Relaxed crystal structures

Ba7TiN6 (Pbcn), relaxed in r2SCAN+rVV10:
{"group": "Pbcn", "cell": {"a": 12.307, "b": 6.956, "c": 14.375}, "sites": [["Ba", "4c", 0, 0.0714, 0.25], ["Ba", "8d", 0.0336, 0.2429, 0.5211], ["Ba", "8d", 0.2106, 0.4002, 0.1249], ["Ba", "8d", 0.2344, 0.3268, 0.8715], ["Ti", "4c", 0, 0.5786, 0.25], ["N", "8d", 0.0527, 0.4179, 0.3509], ["N", "8d", 0.1183, 0.2522, 0.7102], ["N", "8d", 0.1643, 0.1011, 0.0004]]}

Ba3B2N4 (P212121), relaxed in r2SCAN+rVV10:
{"group": "P2_12_12_1", "cell": {"a": 4.234, "b": 11.014, "c": 14.727}, "sites": [["Ba", "4a", 0.0958, 0.188, 0.386], ["Ba", "4a", 0.152, 0.4626, 0.8296], ["Ba", "4a", 0.2276, 0.3455, 0.093], ["B", "4a", 0.0977, 0, 0.0209], ["B", "4a", 0.2324, 0.1418, 0.7613], ["N", "4a", 0.0689, 0.3994, 0.4955], ["N", "4a", 0.0882, 0.2466, 0.7416], ["N", "4a", 0.1507, 0.967, 0.2846], ["N", "4a", 0.2173, 0.1114, 0.0368]]}

Ba3WN4 (Pbca), relaxed in r2SCAN+rVV10:
{"group": "Pbca", "cell": {"a": 10.357, "b": 12.059, "c": 10.872}, "sites": [["Ba", "8c", 0.0302, 0.104, 0.1252], ["Ba", "8c", 0.1291, 0.647, 0.0281], ["Ba", "8c", 0.1931, 0.1175, 0.7214], ["W", "8c", 0.1951, 0.1132, 0.4029], ["N", "8c", 0.0697, 0.0131, 0.3468], ["N", "8c", 0.1179, 0.2208, 0.5014], ["N", "8c", 0.1911, 0.5363, 0.5058], ["N", "8c", 0.2139, 0.6766, 0.2709]]}

Ba7HfN6 (Pbcn), relaxed in r2SCAN+rVV10:
{"group": "Pbcn", "cell": {"a": 12.341, "b": 7.069, "c": 14.643}, "sites": [["Ba", "4c", 0, 0.0581, 0.25], ["Ba", "8d", 0.0219, 0.2429, 0.5246], ["Ba", "8d", 0.2134, 0.3919, 0.1171], ["Ba", "8d", 0.2468, 0.2192, 0.3704], ["Hf", "4c", 0, 0.5649, 0.25], ["N", "8d", 0.0444, 0.3928, 0.3571], ["N", "8d", 0.1254, 0.2554, 0.7114], ["N", "8d", 0.1666, 0.0712, 0.9939]]}

BaGaN (C2/m), relaxed in r2SCAN+rVV10:
{"group": "C2/m", "cell": {"a": 7.622, "b": 4.284, "c": 8.719, "beta": 102.87}, "sites": [["Ba", "4i", 0.0795, 0, 0.3048], ["Ga", "4i", 0.3349, 0, 0.9999], ["N", "4i", 0.4201, 0, 0.4644]]}

BaGaN (P4/nmm), relaxed in r2SCAN+rVV10:
{"group": "P4/nmm", "origin": 2, "cell": {"a": 3.998, "c": 8.098}, "sites": [["Ba", "2c", 0.25, 0.25, 0.6599], ["Ga", "2c", 0.25, 0.25, 0.0776], ["N", "2c", 0.25, 0.25, 0.3042]]}

BaGaN (Cmcm), relaxed in r2SCAN+rVV10:
{"group": "Cmcm", "cell": {"a": 4.076, "b": 15.596, "c": 4.214}, "sites": [["Ba", "4c", 0, 0.1653, 0.25], ["Ga", "4c", 0, 0.4548, 0.25], ["N", "4c", 0, 0.3381, 0.25]]}
